Relaxed structures from a DFT study of the etch step *AlF + HCl(g) → *AlF-Cl + H (on 1 O) (HCl splitting its H-Cl bond) on amorphous Al2O3 with 7.2 F per nm²

They can include metastable forms, forms that only their symmetry keeps from distorting, and reference structures, such as a clean host or a free molecule. Many lattices were held, and may come from another functional. Learned potentials proposed many of the starting structures, and made any amorphous part.

A slab (36 Al, 1 Cl, 8 F, 7 H and 53 O atoms), relaxed in r2SCAN+rVV10 with the first 52 atoms held:
105
Lattice="10.3634 0 0 -0.0736 10.699 0 0 0 25" pbc="T T F"
H 0.559 4.656 6
H 9.607 0.713 6.199
H 5.632 10.403 6.731
O 0.467 5.129 6.829
O 9.748 10.666 6.761
H 9.216 6.821 7.071
O 5.081 10.394 7.52
H 5.85 3.325 7.611
H 1.074 0.032 7.696
O 8.667 6.339 7.703
O 9.895 2.857 7.856
O 7.309 9.059 7.923
O 7.394 1.112 8.008
O 5.21 2.731 8.013
O 2.407 3.369 8.13
Al 9.449 4.684 8.081
Al 1.776 5.05 8.104
O 2.843 6.349 8.106
Al 8.641 10.293 8.097
O 1.708 0.529 8.281
Al 1.059 2.227 8.485
Al 5.694 1.061 8.626
O 7.882 4.029 8.639
O 9.609 8.793 8.656
Al 8.473 2.212 8.85
Al 5.698 9.097 8.78
Al 8.071 7.672 8.858
O 3.776 9.044 9.201
Al 3.864 3.176 9.336
O 0.419 4.942 9.326
O 9.387 0.712 9.424
Al 3.141 7.388 9.432
O 4.031 1.361 9.509
O 6.329 7.542 9.528
Al 2.936 10.63 9.5
O 5.972 10.427 9.972
Al 6.879 4.149 10.114
O 0.801 2.328 10.245
O 5.134 4.168 10.174
Al 10.305 8.272 10.16
O 1.593 7.613 10.329
O 9.011 7.104 10.36
O 7.605 2.534 10.503
O 2.728 4.054 10.619
Al 0.226 0.58 10.739
O 4.096 6.629 10.674
Al 0.954 4.024 10.781
O 1.936 10.629 10.955
O 7.274 5.504 11.122
Al 5.875 6.843 11.183
O 9.971 9.604 11.252
Al 4.009 4.947 11.604
Al 8.892 5.921 11.68
Al 5.878 10.127 11.678
O 10.072 4.576 11.88
Al 1.974 7.248 12.048
Al 8.136 1.864 12.052
O 9.808 1.277 12.219
O 6.339 8.401 12.183
O 7.006 0.59 12.469
O 2.459 5.629 12.524
O 5.206 5.708 12.682
O 0.309 7.444 12.673
Al 2.602 10.435 12.687
O 4.455 10.59 12.659
Al 10.08 9.127 12.912
O 2.764 8.534 12.99
O 8.053 3.256 13.136
O 2.305 1.455 13.333
O 5.243 2.549 13.329
O 8.616 5.917 13.435
O 0.912 10.189 13.574
Al 0.456 1.208 13.727
Al 9.509 4.303 13.723
Al 5.758 0.749 13.937
F 0.41 3.011 13.932
O 8.799 8.508 13.935
Al 7.03 8.554 13.884
Al 3.625 2.363 14.048
Al 6.659 3.225 14.229
Al 2.201 5.228 14.261
Al 9.832 6.923 14.34
Al 5.026 5.874 14.423
O 3.311 3.963 14.535
O 0.494 5.43 14.51
Al 2.667 8.132 14.732
O 6.585 10.037 14.666
O 3.365 6.51 14.888
O 6.002 7.392 14.85
O 9.539 1.103 15.012
F 4.273 1.065 15.054
O 6.832 1.72 15.099
O 6.287 4.764 15.073
F 0.964 7.886 15.161
O 8.811 3.937 15.489
H 5.642 7.944 15.567
Al 7.917 0.4 15.67
F 3.46 9.24 15.653
F 8.777 6.627 15.841
Al 7.738 5.205 16.08
Al 9.555 2.475 16.173
F 8.227 9.807 16.657
F 0.697 2.764 16.785
F 8.384 1.666 17.135
Cl 7.165 5.293 18.077

A slab (36 Al, 1 Cl, 8 F, 7 H and 53 O atoms), relaxed in r2SCAN+rVV10 with the first 52 atoms held:
105
Lattice="10.3634 0 0 -0.0736 10.699 0 0 0 25" pbc="T T F"
H 0.559 4.656 6
H 9.607 0.713 6.199
H 5.632 10.403 6.731
O 0.467 5.129 6.829
O 9.748 10.666 6.761
H 9.216 6.821 7.071
O 5.081 10.394 7.52
H 5.85 3.325 7.611
H 1.074 0.032 7.696
O 8.667 6.339 7.703
O 9.895 2.857 7.856
O 7.309 9.059 7.923
O 7.394 1.112 8.008
O 5.21 2.731 8.013
O 2.407 3.369 8.13
Al 9.449 4.684 8.081
Al 1.776 5.05 8.104
O 2.843 6.349 8.106
Al 8.641 10.293 8.097
O 1.708 0.529 8.281
Al 1.059 2.227 8.485
Al 5.694 1.061 8.626
O 7.882 4.029 8.639
O 9.609 8.793 8.656
Al 8.473 2.212 8.85
Al 5.698 9.097 8.78
Al 8.071 7.672 8.858
O 3.776 9.044 9.201
Al 3.864 3.176 9.336
O 0.419 4.942 9.326
O 9.387 0.712 9.424
Al 3.141 7.388 9.432
O 4.031 1.361 9.509
O 6.329 7.542 9.528
Al 2.936 10.63 9.5
O 5.972 10.427 9.972
Al 6.879 4.149 10.114
O 0.801 2.328 10.245
O 5.134 4.168 10.174
Al 10.305 8.272 10.16
O 1.593 7.613 10.329
O 9.011 7.104 10.36
O 7.605 2.534 10.503
O 2.728 4.054 10.619
Al 0.226 0.58 10.739
O 4.096 6.629 10.674
Al 0.954 4.024 10.781
O 1.936 10.629 10.955
O 7.274 5.504 11.122
Al 5.875 6.843 11.183
O 9.971 9.604 11.252
Al 4.009 4.947 11.604
Al 8.874 5.949 11.7
Al 5.904 10.088 11.685
O 10.065 4.617 11.871
Al 8.14 1.835 12.034
Al 1.984 7.244 12.041
O 9.812 1.25 12.239
O 6.351 8.365 12.208
O 7.032 0.549 12.479
O 2.48 5.635 12.516
O 5.218 5.713 12.641
O 0.304 7.445 12.655
Al 2.605 10.424 12.695
O 4.473 10.538 12.67
Al 10.08 9.143 12.905
O 2.764 8.533 12.978
O 8.062 3.233 13.094
O 5.26 2.45 13.324
O 2.321 1.419 13.353
O 8.622 5.925 13.511
O 0.895 10.189 13.602
Al 9.567 4.29 13.676
Al 0.462 1.212 13.767
F 0.439 3.008 13.845
Al 5.747 0.683 13.945
Al 7.056 8.426 13.942
O 8.845 8.537 13.968
Al 3.644 2.323 14.063
Al 6.679 3.139 14.206
Al 2.277 5.228 14.255
Al 5.137 5.904 14.385
Al 9.975 6.955 14.351
O 3.295 3.91 14.518
O 0.568 5.433 14.455
Al 2.77 8.134 14.722
O 6.624 9.956 14.652
O 3.478 6.519 14.85
O 6.489 7.02 14.833
O 6.198 4.613 14.988
F 4.297 1.031 15.08
O 9.519 1.2 15.1
O 6.865 1.661 15.117
F 1.067 7.873 15.15
O 8.777 4.102 15.331
Al 7.685 5.613 15.339
Al 7.936 0.322 15.507
F 3.436 9.325 15.623
F 9.005 6.737 15.852
Al 9.522 2.711 16.153
F 0.76 2.942 16.533
F 8.174 10.274 16.943
F 8.486 2.594 17.494
H 7.762 3.976 17.701
Cl 7.293 5.242 17.76

A slab (36 Al, 1 Cl, 8 F, 7 H and 53 O atoms), relaxed in r2SCAN+rVV10 with the first 52 atoms held:
105
Lattice="10.3634 0 0 -0.0736 10.699 0 0 0 25" pbc="T T F"
H 0.559 4.656 6
H 9.607 0.713 6.199
H 5.632 10.403 6.731
O 0.467 5.129 6.829
O 9.748 10.666 6.761
H 9.216 6.821 7.071
O 5.081 10.394 7.52
H 5.85 3.325 7.611
H 1.074 0.032 7.696
O 8.667 6.339 7.703
O 9.895 2.857 7.856
O 7.309 9.059 7.923
O 7.394 1.112 8.008
O 5.21 2.731 8.013
O 2.407 3.369 8.13
Al 9.449 4.684 8.081
Al 1.776 5.05 8.104
O 2.843 6.349 8.106
Al 8.641 10.293 8.097
O 1.708 0.529 8.281
Al 1.059 2.227 8.485
Al 5.694 1.061 8.626
O 7.882 4.029 8.639
O 9.609 8.793 8.656
Al 8.473 2.212 8.85
Al 5.698 9.097 8.78
Al 8.071 7.672 8.858
O 3.776 9.044 9.201
Al 3.864 3.176 9.336
O 0.419 4.942 9.326
O 9.387 0.712 9.424
Al 3.141 7.388 9.432
O 4.031 1.361 9.509
O 6.329 7.542 9.528
Al 2.936 10.63 9.5
O 5.972 10.427 9.972
Al 6.879 4.149 10.114
O 0.801 2.328 10.245
O 5.134 4.168 10.174
Al 10.305 8.272 10.16
O 1.593 7.613 10.329
O 9.011 7.104 10.36
O 7.605 2.534 10.503
O 2.728 4.054 10.619
Al 0.226 0.58 10.739
O 4.096 6.629 10.674
Al 0.954 4.024 10.781
O 1.936 10.629 10.955
O 7.274 5.504 11.122
Al 5.875 6.843 11.183
O 9.971 9.604 11.252
Al 4.009 4.947 11.604
Al 8.886 5.937 11.688
Al 5.892 10.09 11.68
O 10.066 4.596 11.882
Al 8.132 1.836 12.041
Al 1.984 7.229 12.044
O 9.814 1.274 12.225
O 6.341 8.377 12.208
O 7.024 0.549 12.469
O 2.483 5.63 12.548
O 5.228 5.702 12.637
O 0.294 7.422 12.649
Al 2.599 10.423 12.684
O 4.46 10.551 12.657
Al 10.071 9.126 12.901
O 2.755 8.536 12.967
O 8.056 3.241 13.106
O 2.3 1.422 13.33
O 5.241 2.483 13.281
O 8.614 5.889 13.503
O 0.893 10.174 13.587
Al 0.45 1.19 13.747
Al 9.582 4.258 13.69
Al 5.748 0.69 13.931
F 0.445 2.992 13.947
O 8.834 8.49 13.942
Al 3.63 2.334 14.02
Al 7.045 8.487 13.956
Al 6.64 3.153 14.193
Al 2.27 5.25 14.327
O 0.536 5.42 14.448
Al 5.117 5.932 14.372
Al 9.969 6.959 14.364
O 3.279 3.908 14.52
Al 2.754 8.164 14.714
O 6.58 9.989 14.682
O 3.491 6.565 14.828
O 6.485 7.035 14.778
F 4.282 1.055 15.048
O 9.512 1.169 15.03
O 6.186 4.642 15.011
O 6.836 1.67 15.069
Al 7.685 5.64 15.111
F 1.051 7.863 15.142
O 8.709 4.083 15.375
F 3.37 9.372 15.624
Al 7.912 0.363 15.66
F 8.936 6.674 15.853
Al 9.335 2.602 16.121
F 8.316 9.823 16.663
F 0.414 2.931 16.908
F 8.26 1.723 17.125
H 1.303 4.259 17.209
Cl 2.066 5.324 17.288

A slab (36 Al, 1 Cl, 8 F, 7 H and 53 O atoms), relaxed in r2SCAN+rVV10 with the first 52 atoms held:
105
Lattice="10.3634 0 0 -0.0736 10.699 0 0 0 25" pbc="T T F"
H 0.559 4.656 6
H 9.607 0.713 6.199
H 5.632 10.403 6.731
O 0.467 5.129 6.829
O 9.748 10.666 6.761
H 9.216 6.821 7.071
O 5.081 10.394 7.52
H 5.85 3.325 7.611
H 1.074 0.032 7.696
O 8.667 6.339 7.703
O 9.895 2.857 7.856
O 7.309 9.059 7.923
O 7.394 1.112 8.008
O 5.21 2.731 8.013
O 2.407 3.369 8.13
Al 9.449 4.684 8.081
Al 1.776 5.05 8.104
O 2.843 6.349 8.106
Al 8.641 10.293 8.097
O 1.708 0.529 8.281
Al 1.059 2.227 8.485
Al 5.694 1.061 8.626
O 7.882 4.029 8.639
O 9.609 8.793 8.656
Al 8.473 2.212 8.85
Al 5.698 9.097 8.78
Al 8.071 7.672 8.858
O 3.776 9.044 9.201
Al 3.864 3.176 9.336
O 0.419 4.942 9.326
O 9.387 0.712 9.424
Al 3.141 7.388 9.432
O 4.031 1.361 9.509
O 6.329 7.542 9.528
Al 2.936 10.63 9.5
O 5.972 10.427 9.972
Al 6.879 4.149 10.114
O 0.801 2.328 10.245
O 5.134 4.168 10.174
Al 10.305 8.272 10.16
O 1.593 7.613 10.329
O 9.011 7.104 10.36
O 7.605 2.534 10.503
O 2.728 4.054 10.619
Al 0.226 0.58 10.739
O 4.096 6.629 10.674
Al 0.954 4.024 10.781
O 1.936 10.629 10.955
O 7.274 5.504 11.122
Al 5.875 6.843 11.183
O 9.971 9.604 11.252
Al 4.009 4.947 11.604
Al 8.88 5.941 11.703
Al 5.89 10.096 11.682
O 10.07 4.606 11.89
Al 8.133 1.842 12.045
Al 1.991 7.236 12.039
O 9.811 1.267 12.227
O 6.341 8.382 12.204
O 7.013 0.563 12.468
O 2.484 5.626 12.528
O 5.217 5.713 12.642
O 0.306 7.43 12.65
Al 2.601 10.427 12.687
O 4.458 10.553 12.659
Al 10.078 9.136 12.901
O 2.769 8.527 12.976
O 8.053 3.243 13.112
O 2.299 1.426 13.332
O 5.224 2.493 13.304
O 8.615 5.897 13.528
O 0.904 10.176 13.588
Al 9.561 4.27 13.711
Al 0.449 1.195 13.752
Al 5.749 0.697 13.937
F 0.427 2.998 13.928
Al 7.054 8.496 13.945
O 8.84 8.505 13.937
Al 3.619 2.327 14.052
Al 6.64 3.164 14.202
Al 2.267 5.222 14.268
Al 9.977 6.959 14.343
Al 5.135 5.95 14.377
O 0.554 5.427 14.47
O 3.229 3.879 14.587
Al 2.763 8.139 14.718
O 6.598 9.998 14.678
O 6.49 7.058 14.786
O 3.471 6.522 14.851
O 9.517 1.162 15.042
O 6.18 4.649 15.005
F 4.274 1.032 15.057
O 6.823 1.68 15.083
F 1.061 7.869 15.148
Al 7.679 5.649 15.248
O 8.715 4.089 15.398
F 3.42 9.313 15.647
Al 7.915 0.391 15.676
F 9.005 6.73 15.845
Al 9.406 2.62 16.14
F 8.218 9.848 16.739
F 0.506 2.952 16.835
F 8.295 1.756 17.129
Cl 6.989 6.016 17.737
H 7.42 7.233 17.709

A slab (36 Al, 1 Cl, 8 F, 7 H and 53 O atoms), relaxed in r2SCAN+rVV10 with the first 52 atoms held:
105
Lattice="10.3634 0 0 -0.0736 10.699 0 0 0 25" pbc="T T F"
H 0.559 4.656 6
H 9.607 0.713 6.199
H 5.632 10.403 6.731
O 0.467 5.129 6.829
O 9.748 10.666 6.761
H 9.216 6.821 7.071
O 5.081 10.394 7.52
H 5.85 3.325 7.611
H 1.074 0.032 7.696
O 8.667 6.339 7.703
O 9.895 2.857 7.856
O 7.309 9.059 7.923
O 7.394 1.112 8.008
O 5.21 2.731 8.013
O 2.407 3.369 8.13
Al 9.449 4.684 8.081
Al 1.776 5.05 8.104
O 2.843 6.349 8.106
Al 8.641 10.293 8.097
O 1.708 0.529 8.281
Al 1.059 2.227 8.485
Al 5.694 1.061 8.626
O 7.882 4.029 8.639
O 9.609 8.793 8.656
Al 8.473 2.212 8.85
Al 5.698 9.097 8.78
Al 8.071 7.672 8.858
O 3.776 9.044 9.201
Al 3.864 3.176 9.336
O 0.419 4.942 9.326
O 9.387 0.712 9.424
Al 3.141 7.388 9.432
O 4.031 1.361 9.509
O 6.329 7.542 9.528
Al 2.936 10.63 9.5
O 5.972 10.427 9.972
Al 6.879 4.149 10.114
O 0.801 2.328 10.245
O 5.134 4.168 10.174
Al 10.305 8.272 10.16
O 1.593 7.613 10.329
O 9.011 7.104 10.36
O 7.605 2.534 10.503
O 2.728 4.054 10.619
Al 0.226 0.58 10.739
O 4.096 6.629 10.674
Al 0.954 4.024 10.781
O 1.936 10.629 10.955
O 7.274 5.504 11.122
Al 5.875 6.843 11.183
O 9.971 9.604 11.252
Al 4.009 4.947 11.604
Al 8.892 5.922 11.68
Al 5.879 10.126 11.678
O 10.073 4.577 11.88
Al 1.974 7.249 12.049
Al 8.136 1.864 12.052
O 9.809 1.277 12.219
O 6.339 8.4 12.183
O 7.007 0.589 12.469
O 2.458 5.629 12.523
O 5.206 5.706 12.683
O 0.309 7.445 12.674
Al 2.603 10.436 12.687
O 4.456 10.591 12.659
Al 10.08 9.128 12.912
O 2.765 8.534 12.99
O 8.053 3.256 13.134
O 2.307 1.457 13.333
O 5.247 2.549 13.331
O 8.616 5.918 13.434
O 0.913 10.19 13.573
Al 0.458 1.209 13.725
Al 9.51 4.303 13.721
Al 5.759 0.748 13.937
F 0.412 3.012 13.928
Al 7.028 8.55 13.886
O 8.799 8.508 13.937
Al 3.627 2.364 14.048
Al 6.663 3.225 14.232
Al 2.201 5.229 14.261
Al 9.831 6.923 14.341
Al 5.022 5.867 14.425
O 3.321 3.97 14.531
O 0.494 5.43 14.511
Al 2.667 8.133 14.732
O 6.583 10.035 14.665
O 3.362 6.51 14.888
O 5.996 7.39 14.85
O 9.54 1.1 15.009
F 4.272 1.066 15.054
O 6.835 1.718 15.099
O 6.289 4.763 15.079
F 0.963 7.888 15.161
O 8.813 3.932 15.485
H 5.628 7.947 15.559
Al 7.918 0.396 15.668
F 3.468 9.234 15.653
F 8.773 6.623 15.841
Al 7.742 5.197 16.086
Al 9.556 2.472 16.171
F 8.228 9.802 16.654
F 0.702 2.761 16.774
F 8.387 1.662 17.134
Cl 7.203 5.247 18.093

A slab (36 Al, 1 Cl, 8 F, 7 H and 53 O atoms), relaxed in r2SCAN+rVV10 with the first 52 atoms held:
105
Lattice="10.3634 0 0 -0.0736 10.699 0 0 0 25" pbc="T T F"
H 0.559 4.656 6
H 9.607 0.713 6.199
H 5.632 10.403 6.731
O 0.467 5.129 6.829
O 9.748 10.666 6.761
H 9.216 6.821 7.071
O 5.081 10.394 7.52
H 5.85 3.325 7.611
H 1.074 0.032 7.696
O 8.667 6.339 7.703
O 9.895 2.857 7.856
O 7.309 9.059 7.923
O 7.394 1.112 8.008
O 5.21 2.731 8.013
O 2.407 3.369 8.13
Al 9.449 4.684 8.081
Al 1.776 5.05 8.104
O 2.843 6.349 8.106
Al 8.641 10.293 8.097
O 1.708 0.529 8.281
Al 1.059 2.227 8.485
Al 5.694 1.061 8.626
O 7.882 4.029 8.639
O 9.609 8.793 8.656
Al 8.473 2.212 8.85
Al 5.698 9.097 8.78
Al 8.071 7.672 8.858
O 3.776 9.044 9.201
Al 3.864 3.176 9.336
O 0.419 4.942 9.326
O 9.387 0.712 9.424
Al 3.141 7.388 9.432
O 4.031 1.361 9.509
O 6.329 7.542 9.528
Al 2.936 10.63 9.5
O 5.972 10.427 9.972
Al 6.879 4.149 10.114
O 0.801 2.328 10.245
O 5.134 4.168 10.174
Al 10.305 8.272 10.16
O 1.593 7.613 10.329
O 9.011 7.104 10.36
O 7.605 2.534 10.503
O 2.728 4.054 10.619
Al 0.226 0.58 10.739
O 4.096 6.629 10.674
Al 0.954 4.024 10.781
O 1.936 10.629 10.955
O 7.274 5.504 11.122
Al 5.875 6.843 11.183
O 9.971 9.604 11.252
Al 4.009 4.947 11.604
Al 8.892 5.938 11.667
Al 5.865 10.077 11.689
O 10.035 4.563 11.853
Al 8.089 1.808 12.028
Al 2.014 7.256 12.05
O 9.781 1.283 12.216
O 6.324 8.37 12.23
O 6.978 0.551 12.469
O 2.46 5.621 12.562
O 5.208 5.721 12.649
O 0.361 7.436 12.708
Al 2.588 10.456 12.693
O 4.437 10.568 12.657
Al 10.105 9.145 12.909
O 2.78 8.551 12.981
O 7.911 3.226 13.058
O 2.269 1.476 13.319
O 5.156 2.513 13.316
O 8.734 5.918 13.442
Al 9.31 4.203 13.602
O 0.898 10.227 13.579
Al 0.436 1.26 13.733
F 0.349 3.112 13.849
Al 5.727 0.695 13.945
O 8.847 8.528 13.928
Al 7.066 8.492 14.002
Al 3.582 2.328 14.102
Al 6.553 3.191 14.22
Al 2.4 5.255 14.303
Al 5.222 6.013 14.385
Al 9.889 7.002 14.358
O 3.142 3.829 14.721
Al 2.768 8.172 14.73
O 6.592 10.013 14.686
O 0.682 5.492 14.759
O 3.533 6.564 14.84
O 6.551 7.06 14.869
O 9.528 1.259 15.026
O 6.123 4.654 15.038
F 4.253 1.017 15.063
O 6.81 1.697 15.065
F 1.064 7.922 15.144
O 8.681 4.113 15.341
H 0.473 5.051 15.609
F 3.433 9.35 15.641
Al 7.926 0.426 15.662
Al 7.543 5.599 15.771
F 9.022 6.694 15.862
Al 9.368 2.679 16.146
F 8.393 9.868 16.606
F 0.456 3.263 16.721
F 8.301 1.763 17.12
Cl 7.132 5.508 17.837

A slab (36 Al, 1 Cl, 8 F, 7 H and 53 O atoms), relaxed in r2SCAN+rVV10 with the first 52 atoms held:
105
Lattice="10.3634 0 0 -0.0736 10.699 0 0 0 25" pbc="T T F"
H 0.559 4.656 6
H 9.607 0.713 6.199
H 5.632 10.403 6.731
O 0.467 5.129 6.829
O 9.748 10.666 6.761
H 9.216 6.821 7.071
O 5.081 10.394 7.52
H 5.85 3.325 7.611
H 1.074 0.032 7.696
O 8.667 6.339 7.703
O 9.895 2.857 7.856
O 7.309 9.059 7.923
O 7.394 1.112 8.008
O 5.21 2.731 8.013
O 2.407 3.369 8.13
Al 9.449 4.684 8.081
Al 1.776 5.05 8.104
O 2.843 6.349 8.106
Al 8.641 10.293 8.097
O 1.708 0.529 8.281
Al 1.059 2.227 8.485
Al 5.694 1.061 8.626
O 7.882 4.029 8.639
O 9.609 8.793 8.656
Al 8.473 2.212 8.85
Al 5.698 9.097 8.78
Al 8.071 7.672 8.858
O 3.776 9.044 9.201
Al 3.864 3.176 9.336
O 0.419 4.942 9.326
O 9.387 0.712 9.424
Al 3.141 7.388 9.432
O 4.031 1.361 9.509
O 6.329 7.542 9.528
Al 2.936 10.63 9.5
O 5.972 10.427 9.972
Al 6.879 4.149 10.114
O 0.801 2.328 10.245
O 5.134 4.168 10.174
Al 10.305 8.272 10.16
O 1.593 7.613 10.329
O 9.011 7.104 10.36
O 7.605 2.534 10.503
O 2.728 4.054 10.619
Al 0.226 0.58 10.739
O 4.096 6.629 10.674
Al 0.954 4.024 10.781
O 1.936 10.629 10.955
O 7.274 5.504 11.122
Al 5.875 6.843 11.183
O 9.971 9.604 11.252
Al 4.009 4.947 11.604
Al 8.888 5.927 11.69
Al 5.887 10.118 11.685
O 10.067 4.57 11.879
Al 1.987 7.246 12.042
Al 8.131 1.882 12.073
O 9.801 1.281 12.218
O 6.318 8.391 12.209
O 6.996 0.609 12.468
O 2.466 5.626 12.527
O 5.213 5.705 12.653
O 0.314 7.436 12.659
Al 2.607 10.426 12.685
O 4.456 10.591 12.655
Al 10.07 9.125 12.905
O 2.777 8.531 12.976
O 8.069 3.245 13.228
O 2.306 1.433 13.332
O 5.224 2.553 13.341
O 8.645 5.892 13.46
O 0.909 10.175 13.561
Al 0.464 1.192 13.714
Al 9.548 4.29 13.708
Al 5.748 0.744 13.933
F 0.433 2.994 13.909
Al 7.014 8.508 13.943
O 8.801 8.496 13.922
Al 3.606 2.349 14.068
Al 6.615 3.221 14.266
Al 2.238 5.241 14.267
Al 9.873 6.933 14.316
Al 5.077 5.952 14.374
O 0.524 5.426 14.524
O 3.23 3.913 14.589
O 6.57 10.029 14.646
Al 2.692 8.157 14.726
O 3.417 6.539 14.852
O 6.315 7.176 14.874
O 9.548 1.064 15.011
F 4.282 1.063 15.064
O 6.845 1.707 15.104
O 6.22 4.729 15.08
F 0.988 7.867 15.139
Al 7.891 0.339 15.644
O 9.038 3.942 15.606
F 3.32 9.367 15.628
F 8.893 6.653 15.85
Al 7.242 5.997 15.885
H 9.615 4.577 16.064
Al 9.585 2.327 16.247
F 8.27 9.734 16.588
F 0.681 2.663 16.934
F 8.356 1.564 17.151
Cl 6.921 5.819 17.934
